Relaxed surfaces of HfTi2Mo17FeNiS39 (P1)

Miller indices refer to the conventional cell with roughly a = 16.1 Å, b = 12.9 Å, c = 8.0 Å, alpha = 127.5°, beta = 77.7°, gamma = 120.1°. A slab's termination, or an adsorbate's site, needn't be the most stable one. Unless it was free, the lattice is the bulk crystal's, which may come from another functional.

A (001) slab (2 Fe, 2 Hf, 34 Mo, 2 Ni, 78 S and 4 Ti atoms, net moment 8.2 μB), relaxed in RPBE with the first 60 atoms held:
122
Lattice="13.0098 0 0 4.8777 14.0231 0 0 0 26.5994" pbc="T T F"
Mo 8.071 2.824 10.335
Mo 6.497 5.622 10.35
Mo 11.325 13.988 10.349
Mo 1.661 2.892 10.424
Mo 3.22 5.669 10.352
Mo 9.733 5.665 10.408
Mo 13.007 5.7 10.407
Mo 4.856 8.429 10.447
Mo 8.118 8.413 10.434
Mo 14.61 8.526 10.436
Mo 9.735 11.202 10.446
Mo 8.168 13.997 10.387
Ti 11.329 2.939 10.472
Mo 11.365 8.433 10.462
Mo 6.523 11.162 10.477
Hf 4.915 13.964 10.523
Ti 14.507 13.961 10.459
Mo 12.909 11.197 10.552
Mo 16.269 11.154 10.575
S 3.291 1.893 11.893
S 6.455 1.876 11.857
S 9.674 1.9 11.937
S 4.855 4.678 11.858
S 8.092 4.671 11.908
S 14.651 4.763 11.937
S 11.366 4.801 11.983
S 6.488 7.44 11.956
S 3.202 7.5 11.953
S 9.725 7.484 11.99
S 13.03 7.536 11.985
S 8.142 10.245 12.012
S 6.642 13.036 12.048
S 9.762 13.102 11.954
S 12.877 13.101 12.007
S 13.05 1.982 12.128
S 4.917 10.236 12.075
S 11.292 10.252 12.076
S 14.579 10.297 12.052
S 16.144 13.068 12.065
Ni 13.08 2.034 14.472
Fe 9.848 10.282 15.635
S 1.731 1.068 15.721
S 13.096 3.98 15.725
S 11.42 1.08 15.766
S 3.376 3.946 15.791
S 6.6 3.993 15.846
S 9.823 3.967 15.818
S 14.725 6.764 15.836
S 11.442 6.853 15.836
S 11.367 12.139 15.84
S 8.234 12.191 15.817
S 14.786 12.235 15.844
S 4.96 12.256 15.803
S 5.002 1.079 15.88
S 4.982 6.76 15.851
S 8.242 6.842 15.853
S 3.35 9.499 15.866
S 6.615 9.502 15.899
S 13.08 9.524 15.923
S 8.188 1.162 15.964
Ni 4.833 2.807 7.774
S 6.523 1.819 8.731
S 4.849 4.763 8.739
Fe 14.609 11.041 8.699
S 3.159 1.84 8.783
S 8.142 4.711 8.813
S 14.594 4.731 8.838
S 9.727 13.025 8.826
S 13.001 12.956 8.836
S 9.766 1.846 8.9
S 11.368 4.761 8.872
S 6.484 7.529 8.86
S 9.75 7.524 8.876
S 3.202 7.618 8.859
S 13.01 7.607 8.876
S 4.84 10.288 8.947
S 8.118 10.265 8.89
S 11.382 10.267 8.924
S 16.131 12.904 8.858
S 6.545 13.002 8.867
S 12.959 1.929 8.984
Mo 4.857 2.817 10.343
Mo 13.094 2.047 17.274
Mo 3.3 2.054 17.311
Mo 1.729 4.854 17.325
Mo 11.457 4.9 17.327
Mo 6.555 13.223 17.324
Mo 9.895 2.122 17.378
Ti 6.578 2.153 17.449
Mo 4.967 4.902 17.379
Mo 8.235 4.938 17.379
Mo 3.349 7.648 17.408
Mo 6.598 7.669 17.435
Mo 13.096 7.663 17.422
Mo 9.843 7.758 17.413
Mo 4.968 10.434 17.42
Mo 14.767 10.396 17.448
Ti 9.741 13.2 17.436
Mo 16.412 13.226 17.359
Mo 8.138 10.428 17.524
Mo 11.501 10.386 17.55
Hf 13.15 13.215 17.503
S 1.681 1.11 18.835
S 13.093 3.91 18.836
S 4.906 1.131 18.918
S 11.519 1.126 18.866
S 3.326 3.904 18.885
S 9.875 3.985 18.914
S 11.442 6.731 18.933
S 14.729 6.674 18.934
S 4.993 12.334 18.932
S 8.274 1.233 19.018
S 6.602 4.035 18.955
S 4.957 6.719 18.967
S 8.261 6.77 18.964
S 3.371 9.48 18.988
S 6.529 9.487 19.049
S 9.808 9.531 19.032
S 8.107 12.331 18.983
S 11.373 12.301 19.044
S 14.884 12.272 19.021
S 13.16 9.472 19.053

A (001) slab (2 Fe, 2 Hf, 34 Mo, 2 Ni, 78 S and 4 Ti atoms, net moment 8.3 μB), relaxed in RPBE with the first 63 atoms held:
122
Lattice="13.0098 0 0 4.8777 14.0231 0 0 0 26.5994" pbc="T T F"
Ni 4.833 2.807 6.524
Fe 14.609 11.041 7.449
S 3.159 1.84 7.533
S 6.523 1.819 7.481
S 4.849 4.763 7.489
S 8.142 4.711 7.563
S 14.594 4.731 7.588
S 11.368 4.761 7.622
S 6.484 7.529 7.61
S 9.75 7.524 7.626
S 3.202 7.618 7.609
S 13.01 7.607 7.626
S 8.118 10.265 7.64
S 16.131 12.904 7.608
S 6.545 13.002 7.617
S 9.727 13.025 7.576
S 13.001 12.956 7.586
S 9.766 1.846 7.65
S 12.959 1.929 7.734
S 4.84 10.288 7.697
S 11.382 10.267 7.674
Mo 4.857 2.817 9.093
Mo 8.071 2.824 9.085
Mo 6.497 5.622 9.1
Mo 3.22 5.669 9.102
Mo 8.168 13.997 9.137
Mo 11.325 13.988 9.099
Mo 1.661 2.892 9.174
Ti 11.329 2.939 9.222
Mo 9.733 5.665 9.158
Mo 13.007 5.7 9.157
Mo 4.856 8.429 9.197
Mo 8.118 8.413 9.184
Mo 11.365 8.433 9.212
Mo 14.61 8.526 9.186
Mo 6.523 11.162 9.227
Mo 9.735 11.202 9.196
Ti 14.507 13.961 9.209
Mo 12.909 11.197 9.302
Mo 16.269 11.154 9.325
Hf 4.915 13.964 9.273
S 3.291 1.893 10.643
S 6.455 1.876 10.607
S 4.855 4.678 10.608
S 9.674 1.9 10.687
S 8.092 4.671 10.658
S 11.366 4.801 10.733
S 14.651 4.763 10.687
S 6.488 7.44 10.706
S 3.202 7.5 10.703
S 9.725 7.484 10.74
S 13.03 7.536 10.735
S 9.762 13.102 10.704
S 4.917 10.236 10.825
S 8.142 10.245 10.762
S 11.292 10.252 10.826
S 14.579 10.297 10.802
S 6.642 13.036 10.798
S 12.877 13.101 10.757
S 16.144 13.068 10.815
S 13.05 1.982 10.878
Ni 13.08 2.034 13.222
Fe 9.848 10.282 14.385
S 1.734 1.057 14.471
S 11.438 1.068 14.473
S 8.204 1.174 14.533
S 9.828 4.009 14.521
S 13.099 3.983 14.475
S 4.979 1.063 14.601
S 3.372 3.946 14.553
S 6.596 4.031 14.567
S 4.979 6.774 14.627
S 14.726 6.764 14.618
S 8.247 6.871 14.617
S 11.446 6.864 14.607
S 3.361 9.486 14.64
S 11.352 12.114 14.564
S 4.978 12.238 14.562
S 8.229 12.179 14.582
S 14.815 12.208 14.56
S 6.615 9.5 14.674
S 13.084 9.511 14.688
Mo 13.091 2.043 16.009
Mo 9.888 2.127 16.036
Mo 3.298 2.047 16.057
Ti 6.593 2.15 16.1
Mo 1.727 4.849 16.09
Mo 4.969 4.902 16.133
Mo 8.239 4.942 16.109
Mo 11.456 4.899 16.068
Mo 6.556 13.221 16.085
Hf 13.151 13.235 16.136
Mo 16.411 13.223 16.085
Mo 3.349 7.645 16.19
Mo 6.601 7.671 16.211
Mo 13.097 7.661 16.199
Mo 9.847 7.762 16.185
Mo 4.97 10.433 16.194
Mo 14.77 10.396 16.201
Ti 9.743 13.196 16.181
Mo 8.144 10.425 16.294
Mo 11.499 10.384 16.299
S 1.673 1.113 17.584
S 4.933 1.14 17.632
S 11.486 1.134 17.569
S 3.332 3.892 17.641
S 13.081 3.896 17.584
S 9.866 3.954 17.622
S 8.266 1.23 17.651
S 6.614 4.001 17.667
S 4.963 6.706 17.74
S 11.439 6.715 17.699
S 14.727 6.663 17.711
S 8.266 6.753 17.725
S 4.979 12.346 17.688
S 8.115 12.339 17.743
S 14.85 12.302 17.726
S 3.365 9.49 17.76
S 6.534 9.49 17.825
S 9.819 9.537 17.802
S 13.16 9.485 17.814
S 11.407 12.325 17.753

A (001) slab with H added as an adsorbate (2 Fe, 1 H, 2 Hf, 34 Mo, 2 Ni, 78 S and 4 Ti atoms, net moment 8.3 μB), relaxed in RPBE with the first 63 atoms held:
123
Lattice="13.0098 0 0 4.8777 14.0231 0 0 0 26.5994" pbc="T T F"
Ni 4.833 2.807 6.524
Fe 14.609 11.041 7.449
S 3.159 1.84 7.533
S 6.523 1.819 7.481
S 4.849 4.763 7.489
S 8.142 4.711 7.563
S 14.594 4.731 7.588
S 11.368 4.761 7.622
S 6.484 7.529 7.61
S 9.75 7.524 7.626
S 3.202 7.618 7.609
S 13.01 7.607 7.626
S 8.118 10.265 7.64
S 16.131 12.904 7.608
S 6.545 13.002 7.617
S 9.727 13.025 7.576
S 13.001 12.956 7.586
S 9.766 1.846 7.65
S 12.959 1.929 7.734
S 4.84 10.288 7.697
S 11.382 10.267 7.674
Mo 4.857 2.817 9.093
Mo 8.071 2.824 9.085
Mo 6.497 5.622 9.1
Mo 3.22 5.669 9.102
Mo 8.168 13.997 9.137
Mo 11.325 13.988 9.099
Mo 1.661 2.892 9.174
Ti 11.329 2.939 9.222
Mo 9.733 5.665 9.158
Mo 13.007 5.7 9.157
Mo 4.856 8.429 9.197
Mo 8.118 8.413 9.184
Mo 11.365 8.433 9.212
Mo 14.61 8.526 9.186
Mo 6.523 11.162 9.227
Mo 9.735 11.202 9.196
Ti 14.507 13.961 9.209
Mo 12.909 11.197 9.302
Mo 16.269 11.154 9.325
Hf 4.915 13.964 9.273
S 3.291 1.893 10.643
S 6.455 1.876 10.607
S 4.855 4.678 10.608
S 9.674 1.9 10.687
S 8.092 4.671 10.658
S 11.366 4.801 10.733
S 14.651 4.763 10.687
S 6.488 7.44 10.706
S 3.202 7.5 10.703
S 9.725 7.484 10.74
S 13.03 7.536 10.735
S 9.762 13.102 10.704
S 4.917 10.236 10.825
S 8.142 10.245 10.762
S 11.292 10.252 10.826
S 14.579 10.297 10.802
S 6.642 13.036 10.798
S 12.877 13.101 10.757
S 16.144 13.068 10.815
S 13.05 1.982 10.878
Ni 13.08 2.034 13.222
Fe 9.848 10.282 14.385
S 1.738 1.079 14.476
S 11.438 1.09 14.472
S 8.225 1.207 14.521
S 9.834 4.036 14.521
S 13.097 3.994 14.475
S 3.364 3.967 14.553
S 6.608 4.066 14.556
S 4.976 6.784 14.629
S 14.725 6.783 14.613
S 8.245 6.891 14.613
S 11.446 6.885 14.601
S 3.36 9.505 14.639
S 11.35 12.122 14.561
S 8.217 12.18 14.584
S 14.817 12.228 14.55
S 4.98 12.261 14.57
S 5.024 1.059 14.741
S 6.609 9.511 14.677
S 13.085 9.528 14.683
Mo 13.087 2.06 16.014
Mo 9.895 2.151 16.037
Mo 3.262 2.094 16.079
Ti 6.684 2.243 16.1
Mo 1.722 4.874 16.092
Mo 4.96 4.911 16.135
Mo 11.459 4.925 16.066
Mo 8.247 4.968 16.111
Mo 6.56 13.243 16.095
Mo 16.405 13.247 16.085
Hf 13.154 13.257 16.115
Mo 3.346 7.664 16.188
Mo 6.598 7.683 16.211
Mo 13.098 7.68 16.193
Mo 9.846 7.785 16.178
Mo 4.967 10.448 16.196
Mo 14.765 10.419 16.197
Ti 9.735 13.095 16.194
Mo 8.139 10.435 16.299
Mo 11.505 10.401 16.298
S 4.953 1.15 17.548
S 1.653 1.134 17.598
S 11.483 1.155 17.573
S 13.075 3.921 17.583
S 9.873 3.983 17.622
S 8.286 1.25 17.653
S 3.316 3.933 17.654
S 6.628 4.039 17.686
S 4.958 6.72 17.738
S 11.44 6.741 17.694
S 14.722 6.689 17.71
S 8.27 6.777 17.724
S 14.839 12.326 17.72
S 4.971 12.365 17.687
S 3.358 9.51 17.758
S 6.527 9.498 17.827
S 13.161 9.5 17.812
S 9.822 9.551 17.8
S 8.102 12.334 17.768
S 11.421 12.329 17.76
H 4.767 1.248 18.896

A (001) slab with H added as an adsorbate (2 Fe, 1 H, 2 Hf, 34 Mo, 2 Ni, 78 S and 4 Ti atoms, net moment 6.8 μB), relaxed in RPBE with the first 81 atoms held:
123
Lattice="13.0098 0 0 4.8777 14.0231 0 0 0 26.5994" pbc="T T F"
S 8.274 1.233 6.332
S 6.529 9.487 6.3
S 9.808 9.531 6.318
S 13.16 9.472 6.297
S 11.373 12.301 6.305
S 14.884 12.272 6.328
S 4.906 1.131 6.431
S 6.602 4.035 6.395
S 9.875 3.985 6.436
S 4.957 6.719 6.382
S 11.442 6.731 6.416
S 14.729 6.674 6.415
S 8.261 6.77 6.385
S 3.371 9.48 6.361
S 4.993 12.334 6.417
S 8.107 12.331 6.366
S 1.681 1.11 6.514
S 11.519 1.126 6.483
S 3.326 3.904 6.464
S 13.093 3.91 6.514
Mo 8.138 10.428 7.825
Mo 11.501 10.386 7.8
Hf 13.15 13.215 7.846
Ti 6.578 2.153 7.9
Mo 3.349 7.648 7.942
Mo 6.598 7.669 7.914
Mo 13.096 7.663 7.927
Mo 9.843 7.758 7.937
Mo 4.968 10.434 7.929
Mo 14.767 10.396 7.902
Ti 9.741 13.2 7.913
Mo 3.3 2.054 8.038
Mo 9.895 2.122 7.971
Mo 1.729 4.854 8.025
Mo 4.967 4.902 7.97
Mo 8.235 4.938 7.97
Mo 11.457 4.9 8.023
Mo 6.555 13.223 8.025
Mo 16.412 13.226 7.99
Mo 13.094 2.047 8.075
S 8.188 1.162 9.385
S 13.08 9.524 9.427
S 5.002 1.079 9.47
S 6.6 3.993 9.503
S 9.823 3.967 9.532
S 4.982 6.76 9.499
S 8.242 6.842 9.497
S 14.725 6.764 9.514
S 11.442 6.853 9.514
S 3.35 9.499 9.483
S 6.615 9.502 9.45
S 11.367 12.139 9.51
S 8.234 12.191 9.533
S 14.786 12.235 9.505
S 4.96 12.256 9.547
S 1.731 1.068 9.628
S 11.42 1.08 9.583
S 3.376 3.946 9.558
S 13.096 3.98 9.625
Fe 9.848 10.282 9.714
Ni 13.08 2.034 10.878
S 13.05 1.982 13.222
S 4.917 10.236 13.275
S 8.142 10.245 13.337
S 11.292 10.252 13.274
S 14.579 10.297 13.298
S 6.642 13.036 13.301
S 12.877 13.101 13.342
S 16.144 13.068 13.284
S 9.674 1.9 13.412
S 8.092 4.671 13.441
S 11.366 4.801 13.366
S 14.651 4.763 13.412
S 6.488 7.44 13.394
S 3.202 7.5 13.396
S 9.725 7.484 13.359
S 13.03 7.536 13.365
S 9.762 13.102 13.396
S 3.291 1.893 13.457
S 6.455 1.876 13.493
S 4.855 4.678 13.491
Mo 12.883 11.219 14.788
Mo 16.309 11.186 14.771
Hf 4.926 13.969 14.821
Mo 1.655 2.891 14.914
Ti 11.333 2.936 14.877
Mo 9.727 5.664 14.945
Mo 13.007 5.694 14.942
Mo 4.853 8.424 14.909
Mo 8.119 8.416 14.919
Mo 11.368 8.431 14.895
Mo 14.605 8.506 14.943
Mo 6.517 11.164 14.877
Mo 9.732 11.201 14.909
Ti 14.511 13.964 14.906
Mo 4.856 2.816 15.006
Mo 8.075 2.822 15.008
Mo 6.501 5.621 14.999
Mo 3.217 5.661 14.995
Mo 8.172 13.996 14.96
Mo 11.324 13.991 14.998
S 12.963 1.932 16.366
S 4.855 10.29 16.409
S 11.37 10.273 16.427
S 9.763 1.845 16.453
S 8.141 4.707 16.538
S 14.593 4.72 16.511
S 11.364 4.75 16.477
S 6.486 7.526 16.492
S 9.748 7.523 16.478
S 3.22 7.569 16.495
S 12.985 7.555 16.48
H 14.552 9.623 16.494
S 8.114 10.268 16.462
S 16.176 12.945 16.513
S 6.548 13.009 16.484
S 9.725 13.03 16.523
S 12.976 12.972 16.531
S 3.155 1.842 16.564
S 6.519 1.828 16.615
S 4.849 4.757 16.611
Fe 14.615 11.254 16.626
Ni 4.827 2.805 17.569

A (001) slab with OH added as an adsorbate (2 Fe, 1 H, 2 Hf, 34 Mo, 2 Ni, 1 O, 78 S and 4 Ti atoms, net moment 8.8 μB), relaxed in RPBE with the first 81 atoms held:
124
Lattice="13.0098 0 0 4.8777 14.0231 0 0 0 26.5994" pbc="T T F"
S 8.274 1.233 6.332
S 6.529 9.487 6.3
S 9.808 9.531 6.318
S 13.16 9.472 6.297
S 11.373 12.301 6.305
S 14.884 12.272 6.328
S 4.906 1.131 6.431
S 6.602 4.035 6.395
S 9.875 3.985 6.436
S 4.957 6.719 6.382
S 11.442 6.731 6.416
S 14.729 6.674 6.415
S 8.261 6.77 6.385
S 3.371 9.48 6.361
S 4.993 12.334 6.417
S 8.107 12.331 6.366
S 1.681 1.11 6.514
S 11.519 1.126 6.483
S 3.326 3.904 6.464
S 13.093 3.91 6.514
Mo 8.138 10.428 7.825
Mo 11.501 10.386 7.8
Hf 13.15 13.215 7.846
Ti 6.578 2.153 7.9
Mo 3.349 7.648 7.942
Mo 6.598 7.669 7.914
Mo 13.096 7.663 7.927
Mo 9.843 7.758 7.937
Mo 4.968 10.434 7.929
Mo 14.767 10.396 7.902
Ti 9.741 13.2 7.913
Mo 3.3 2.054 8.038
Mo 9.895 2.122 7.971
Mo 1.729 4.854 8.025
Mo 4.967 4.902 7.97
Mo 8.235 4.938 7.97
Mo 11.457 4.9 8.023
Mo 6.555 13.223 8.025
Mo 16.412 13.226 7.99
Mo 13.094 2.047 8.075
S 8.188 1.162 9.385
S 13.08 9.524 9.427
S 5.002 1.079 9.47
S 6.6 3.993 9.503
S 9.823 3.967 9.532
S 4.982 6.76 9.499
S 8.242 6.842 9.497
S 14.725 6.764 9.514
S 11.442 6.853 9.514
S 3.35 9.499 9.483
S 6.615 9.502 9.45
S 11.367 12.139 9.51
S 8.234 12.191 9.533
S 14.786 12.235 9.505
S 4.96 12.256 9.547
S 1.731 1.068 9.628
S 11.42 1.08 9.583
S 3.376 3.946 9.558
S 13.096 3.98 9.625
Fe 9.848 10.282 9.714
Ni 13.08 2.034 10.878
S 13.05 1.982 13.222
S 4.917 10.236 13.275
S 8.142 10.245 13.337
S 11.292 10.252 13.274
S 14.579 10.297 13.298
S 6.642 13.036 13.301
S 12.877 13.101 13.342
S 16.144 13.068 13.284
S 9.674 1.9 13.412
S 8.092 4.671 13.441
S 11.366 4.801 13.366
S 14.651 4.763 13.412
S 6.488 7.44 13.394
S 3.202 7.5 13.396
S 9.725 7.484 13.359
S 13.03 7.536 13.365
S 9.762 13.102 13.396
S 3.291 1.893 13.457
S 6.455 1.876 13.493
S 4.855 4.678 13.491
Mo 16.264 11.143 14.788
Mo 12.917 11.193 14.809
Hf 4.918 13.964 14.824
Mo 1.658 2.896 14.916
Ti 11.331 2.937 14.879
Mo 9.73 5.667 14.945
Mo 13.007 5.7 14.945
Mo 4.852 8.43 14.905
Mo 8.119 8.415 14.919
Mo 11.367 8.438 14.891
Mo 14.617 8.518 14.905
Mo 6.523 11.16 14.873
Mo 9.734 11.201 14.906
Ti 14.511 13.971 14.889
Mo 4.856 2.817 15.005
Mo 8.071 2.828 15.008
Mo 6.5 5.622 15
Mo 3.215 5.665 14.997
Mo 8.173 13.992 14.96
Mo 11.318 13.99 14.995
S 9.764 1.849 16.45
S 12.962 1.932 16.361
S 4.844 10.291 16.405
S 11.378 10.273 16.428
S 8.141 4.711 16.539
S 14.592 4.727 16.512
S 11.367 4.76 16.478
S 6.482 7.529 16.491
S 9.752 7.527 16.477
S 3.201 7.608 16.486
S 13.014 7.605 16.466
S 8.117 10.265 16.463
S 16.161 12.935 16.474
S 6.55 13.001 16.481
S 9.728 13.025 16.525
S 12.982 12.972 16.5
S 3.156 1.839 16.561
S 6.52 1.823 16.613
S 4.849 4.763 16.61
Fe 14.617 11.193 16.894
Ni 4.828 2.807 17.574
O 14.651 10.298 18.466
H 14.027 9.578 18.649
